Relaxed structures: I4/mmm WSi2(001) on P4/nmm WO3(001)

5 cells of WSi2(001) on 2 of WO3(001), with [2-10] along [110]; the film is strained by +4.7% and +4.7% in the plane and −1.6% along its normal. The learned potential PET-MAD placed the film on the substrate, for up to three pairs of terminations. DFT then relaxed up to 6 Å on each side of the interface, with the rest of the substrate held and the rest of the film rigid, and the same atoms of each slab alone.

The interface (72 O, 30 Si and 39 W atoms), relaxed in r2SCAN+rVV10:
141
Lattice="5.3025 5.3025 0 -5.3025 5.3025 0 0 0 50.4" pbc="T T F"
O 0 2.65 7.625
O 0 7.953 7.625
W 0.006 2.653 9.31
W 0.006 7.955 9.31
O -3.957 4.006 9.574
O -1.36 3.998 9.574
O 1.346 4.006 9.574
O 3.942 3.998 9.574
O -3.952 6.601 9.584
O -1.353 6.601 9.586
O 1.351 6.601 9.584
O 3.949 6.601 9.586
W -2.647 5.304 10.001
W 2.656 5.304 10.001
O -0.003 2.655 11.632
O -0.003 7.958 11.632
O -2.65 5.3 11.718
O 2.653 5.3 11.718
W 0 2.651 13.387
W 0 7.954 13.387
O -1.326 1.326 13.644
O 1.326 1.326 13.644
O -3.977 3.977 13.644
O -1.326 3.977 13.644
O 1.326 3.977 13.644
O 3.977 3.977 13.644
O -1.326 6.628 13.644
O 1.326 6.628 13.644
W -2.651 5.303 13.9
W 2.651 5.303 13.9
O 0 2.651 15.554
O 0 7.954 15.554
O -2.651 5.303 15.653
O 2.651 5.303 15.653
W 0 2.651 17.307
W 0 7.954 17.307
O -1.326 1.326 17.564
O 1.326 1.326 17.564
O -3.977 3.977 17.564
O -1.326 3.977 17.564
O 1.326 3.977 17.564
O 3.977 3.977 17.564
O -1.326 6.628 17.564
O 1.326 6.628 17.564
W -2.651 5.303 17.82
W 2.651 5.303 17.82
O 0 2.651 19.475
O 0 7.954 19.475
O -2.651 5.303 19.574
O 2.651 5.303 19.574
W 0 2.651 21.228
W 0 7.954 21.228
O -1.326 1.326 21.484
O 1.326 1.326 21.484
O -3.977 3.977 21.484
O -1.326 3.977 21.484
O 1.326 3.977 21.484
O 3.977 3.977 21.484
O -1.326 6.628 21.484
O 1.326 6.628 21.484
W -2.651 5.303 21.741
W 2.651 5.303 21.741
O 0 2.651 23.395
O 0 7.954 23.395
O -2.651 5.303 23.494
O 2.651 5.303 23.494
W 0 2.651 25.148
W 0 7.954 25.148
O -1.326 1.326 25.405
O 1.326 1.326 25.405
O -3.977 3.977 25.405
O -1.326 3.977 25.405
O 1.326 3.977 25.405
O 3.977 3.977 25.405
O -1.326 6.628 25.405
O 1.326 6.628 25.405
W -2.645 5.292 25.639
W 2.645 5.313 25.639
O -0.198 2.764 27.305
O 0.203 7.843 27.305
O -2.621 5.258 27.445
O 2.62 5.346 27.446
W -0.074 2.683 29.022
W 0.077 7.923 29.021
O 1.247 1.359 29.136
O -1.244 9.248 29.134
O 1.296 3.93 29.367
O -1.292 6.675 29.362
O -1.332 1.343 29.48
W 2.683 5.235 29.457
W -2.68 5.371 29.457
O 1.334 9.264 29.485
O -1.338 4.018 29.576
O 1.341 6.589 29.578
O 2.913 4.852 31.253
O -2.902 5.758 31.253
Si -1.035 2.157 32.786
Si 3.194 4.329 32.798
Si 0.009 5.306 32.833
Si -3.175 6.285 32.798
Si 1.056 8.454 32.789
W 1.115 3.19 33.968
W -2.117 4.23 34.039
W -5.293 5.306 34.01
W 2.137 6.382 34.039
W -1.096 7.422 33.968
Si -1.049 2.111 35.259
Si 3.184 4.238 35.289
Si 0.01 5.306 35.269
Si -3.163 6.375 35.289
Si 1.069 8.502 35.26
Si 1.071 3.186 36.545
Si -1.05 7.426 36.545
Si -2.112 4.242 36.557
Si -5.292 5.306 36.554
Si 2.133 6.37 36.558
W -1.05 2.124 37.834
W 3.192 4.245 37.834
W 0.01 5.306 37.834
W -3.171 6.367 37.834
W 1.071 8.488 37.834
Si 1.072 3.184 39.092
Si -2.11 4.245 39.092
Si -5.291 5.306 39.092
Si 2.132 6.366 39.092
Si -1.049 7.426 39.092
Si -1.052 2.121 40.365
Si 3.191 4.242 40.365
Si 0.009 5.303 40.365
Si -3.172 6.363 40.365
Si 1.069 8.484 40.365
W 1.068 3.18 41.64
W -2.114 4.241 41.64
W -5.295 5.301 41.64
W 2.128 6.362 41.64
W -1.053 7.422 41.64
Si -1.051 2.121 42.797
Si 3.191 4.242 42.797
Si 0.009 5.302 42.797
Si -3.172 6.363 42.797
Si 1.07 8.484 42.797

The strained slab of I4/mmm WSi2(001) alone (30 Si and 15 W atoms), relaxed in r2SCAN+rVV10:
45
Lattice="5.3025 5.3025 0 -5.3025 5.3025 0 0 0 23.04" pbc="T T F"
Si -1.044 2.128 6.532
Si 3.198 4.249 6.532
Si 0.017 5.31 6.532
Si -3.165 6.37 6.532
Si 1.077 8.491 6.532
W 1.077 3.189 7.704
W -2.105 4.249 7.704
W -5.286 5.31 7.704
W 2.137 6.37 7.704
W -1.044 7.431 7.704
Si -1.044 2.129 8.974
Si 3.198 4.25 8.974
Si 0.017 5.31 8.974
Si -3.165 6.37 8.974
Si 1.077 8.492 8.974
Si 1.076 3.19 10.24
Si -2.105 4.25 10.24
Si -5.287 5.311 10.24
Si 2.137 6.371 10.24
Si -1.045 7.432 10.24
W -1.045 2.13 11.524
W 3.197 4.25 11.524
W 0.015 5.311 11.524
W -3.166 6.372 11.524
W 1.076 8.492 11.524
Si 1.077 3.19 12.781
Si -2.104 4.25 12.781
Si -5.286 5.311 12.781
Si 2.138 6.371 12.781
Si -1.044 7.431 12.781
Si -1.046 2.126 14.055
Si 3.196 4.247 14.055
Si 0.014 5.308 14.055
Si -3.167 6.368 14.055
Si 1.075 8.489 14.055
W 1.073 3.185 15.329
W -2.109 4.246 15.329
W -5.29 5.306 15.329
W 2.133 6.367 15.329
W -1.048 7.427 15.329
Si -1.046 2.126 16.487
Si 3.196 4.247 16.487
Si 0.015 5.307 16.487
Si -3.167 6.368 16.487
Si 1.075 8.489 16.487
